Relaxed structures from a DFT study of one H2O molecule in amorphous InGaZnO4

They can include metastable forms, forms that only their symmetry keeps from distorting, and reference structures, such as a clean host or a free molecule. Many lattices were held, and may come from another functional. Learned potentials proposed many of the starting structures, and made any amorphous part.

A cell of the film with one added H2O (15 Ga, 2 H, 15 In, 61 O and 15 Zn atoms), relaxed in r2SCAN+rVV10:
108
Lattice="10.6011 -0.0591 0.396 -0.0658 11.1756 0.1411 0.3938 0.1382 10.859" pbc="T T T"
O 0.223 2.725 0.544
Zn 2.401 8.961 0.512
Ga 9.243 3.688 0.8
In 9.813 7.121 0.896
Zn 5.835 2.966 0.991
O 5.952 4.946 0.96
Ga 0.621 0.955 1.08
O 3.488 7.298 1.206
O 9.315 9.191 1.238
Zn 2.298 5.766 1.37
Zn 2.998 2.51 1.516
O 7.165 1.813 1.902
O 4.363 11.16 1.918
O 0.508 6.411 2.04
O 8.111 6.742 2.036
Ga 6.847 8.044 1.968
O 9.717 0.451 2.37
O 1.876 1.116 2.477
O 4.592 2.822 2.507
O 2.24 4.148 2.469
O 2.172 9.15 2.517
O 8.848 3.968 2.586
O 7.004 9.711 2.688
Zn 5.582 1.179 2.836
In 6.942 5.195 2.848
Ga 8.899 9.989 2.882
In 0.255 4.48 3.017
Ga 3.8 7.878 2.96
O 5.6 7.166 3.073
Ga 2.983 10.752 3.066
In 8.583 1.826 3.442
In 0.826 7.809 3.622
Zn 3.686 4.001 3.844
O 2.806 6.694 3.986
O 9.651 8.784 4.065
O 4.299 9.358 4.081
O 10.515 2.563 4.378
O 5.324 4.836 4.437
Ga 6.162 10.06 4.356
Ga 1.396 1.573 4.497
O 8.008 11.043 4.647
O 2.548 0.058 4.692
O 5.566 0.585 4.687
O 0.366 5.776 4.736
O 7.705 5.644 4.796
O 2.775 2.745 5.138
O 7.879 2.628 5.214
In 5.647 6.966 5.189
O 6.683 8.768 5.589
Zn 8.642 9.29 5.634
Ga 9.251 5.8 5.743
O 1.337 8.365 5.673
Zn 2.983 9.395 5.691
In 4.073 1.119 6.021
In 6.564 4.011 5.957
In 2.21 6.408 6.029
Zn 7.306 0.984 6.175
O 0.586 1.544 6.316
Zn 9.591 2.675 6.371
O 4.078 7.529 6.561
O 8.988 7.344 6.724
O 5.637 2.414 6.961
Zn 2.009 3.155 6.978
O 9.128 4.449 7.011
O 3.225 4.86 7.033
O 6.188 5.868 7.012
H 6.677 9.883 7.031
O 9.379 10.021 7.208
O 3.643 10.38 7.231
O 6.375 10.734 7.446
O 8.591 1.469 7.7
O 0.936 6.616 7.848
Ga 7.546 6.905 7.79
In 10.617 8.447 7.8
Ga 10.186 0.328 7.878
O 3.157 1.756 7.861
Ga 4.521 5.752 8
In 4.68 8.898 8.257
O 0.938 10.225 8.338
O 6.695 8.369 8.419
H 6.744 10.75 8.39
O 0.892 3.565 8.495
In 10.053 5.031 8.827
In 4.742 2.656 8.928
In 2.596 11.233 9.067
O 5.364 4.59 9.208
O 8.245 6.068 9.224
O 4.164 7.093 9.249
Zn 2.116 6.774 9.451
O 9.464 8.515 9.701
O 9.949 0.445 9.814
In 8.104 1.393 9.794
Ga 7.688 8.938 9.909
Zn 7.121 4.786 10.011
O 4.05 10.017 10.027
O 7.07 10.669 9.973
Ga 1.803 3.613 10.095
O 6.046 1.848 10.325
O 8.525 3.404 10.267
O 2.62 5.202 10.426
O 1.315 8.266 10.406
O 3.164 2.372 10.459
Ga 10.626 9.929 10.535
O 10.391 5.337 10.902
Zn 5.259 6.644 10.943
O 1.554 10.96 10.949
Zn 5.463 11.042 11.034
O 6.556 8.149 11.141

A cell of the film with one added H2O (15 Ga, 2 H, 15 In, 61 O and 15 Zn atoms), relaxed in r2SCAN+rVV10:
108
Lattice="10.6011 -0.0591 0.396 -0.0658 11.1756 0.1411 0.3938 0.1382 10.859" pbc="T T T"
O 0.183 2.696 0.548
Zn 2.371 8.95 0.506
Ga 9.205 3.658 0.765
Zn 5.829 2.911 1.023
O 5.958 4.879 0.976
In 9.814 7.095 0.968
Ga 0.64 0.942 1.072
O 9.223 9.157 1.133
O 3.476 7.301 1.18
Zn 2.299 5.768 1.401
Zn 3.024 2.504 1.577
O 4.474 0.029 1.895
O 7.16 1.78 1.943
Ga 6.759 7.954 1.875
O 8.071 6.701 2.015
O 0.517 6.417 2.082
O 9.747 0.352 2.391
O 1.894 1.103 2.457
O 2.245 4.151 2.48
O 2.178 9.163 2.52
O 4.616 2.818 2.592
O 8.852 3.956 2.56
O 6.904 9.624 2.607
Ga 8.777 9.899 2.8
In 6.933 5.149 2.863
Ga 3.78 7.859 2.943
Zn 5.619 1.203 2.986
In 0.262 4.487 3.046
O 5.553 7.084 3.024
Ga 2.982 10.767 3.103
In 8.638 1.844 3.392
In 0.817 7.86 3.648
Zn 3.667 4.016 3.893
O 2.812 6.664 3.979
O 9.539 8.645 3.964
H 10.339 11.077 4.025
O 4.301 9.309 4.08
Ga 6.124 9.976 4.311
O 10.52 2.586 4.386
O 0.306 11.019 4.42
O 5.333 4.806 4.501
O 8.004 10.935 4.528
Ga 1.374 1.496 4.56
O 2.828 0.166 4.746
O 7.731 5.592 4.794
O 0.367 5.797 4.774
O 5.697 0.524 4.854
O 7.871 2.582 5.175
O 2.717 2.788 5.169
In 5.584 6.91 5.162
O 6.649 8.663 5.498
Zn 8.527 9.122 5.592
H 10.38 10.589 5.632
O 1.434 8.408 5.66
Zn 3.086 9.47 5.746
Ga 9.249 5.795 5.764
Zn 7.369 0.845 6.01
In 6.651 4.023 6.016
In 2.221 6.412 6.024
In 4.133 1.262 6.054
Zn 9.559 2.657 6.334
O 0.567 1.647 6.416
O 4.081 7.523 6.59
O 9 7.361 6.724
O 9.679 10.102 6.816
O 5.641 2.497 7.038
Zn 1.968 3.179 7.008
O 9.066 4.418 7.018
O 6.216 5.919 7.033
O 3.222 4.873 7.058
O 3.875 10.457 7.276
O 8.456 1.256 7.58
In 10.667 8.472 7.737
O 0.923 6.629 7.827
Ga 7.527 7.022 7.804
Ga 10.204 0.323 7.852
O 3.15 1.798 7.898
Ga 4.521 5.816 7.968
O 6.787 8.611 8.303
In 4.749 8.917 8.323
O 0.993 10.245 8.287
O 0.876 3.62 8.534
In 10.028 5.063 8.823
In 4.693 2.763 8.981
In 2.641 11.246 9.069
O 8.229 6.119 9.203
O 4.13 7.134 9.242
O 5.337 4.703 9.267
Zn 2.092 6.787 9.439
O 9.44 8.669 9.509
O 9.917 0.454 9.729
In 8.015 1.346 9.697
Ga 7.68 9.018 9.915
Zn 7.143 4.815 10.027
Ga 1.775 3.639 10.138
O 4.048 10.033 10.09
O 8.505 3.366 10.209
O 5.999 1.874 10.318
O 7.098 10.682 10.294
O 2.588 5.236 10.448
O 1.258 8.264 10.405
O 3.148 2.415 10.512
Ga 10.608 9.928 10.476
O 10.343 5.335 10.909
Zn 5.197 6.53 10.908
O 1.517 10.955 10.91
O 6.563 8.005 11.012
Zn 5.441 11.077 11.141
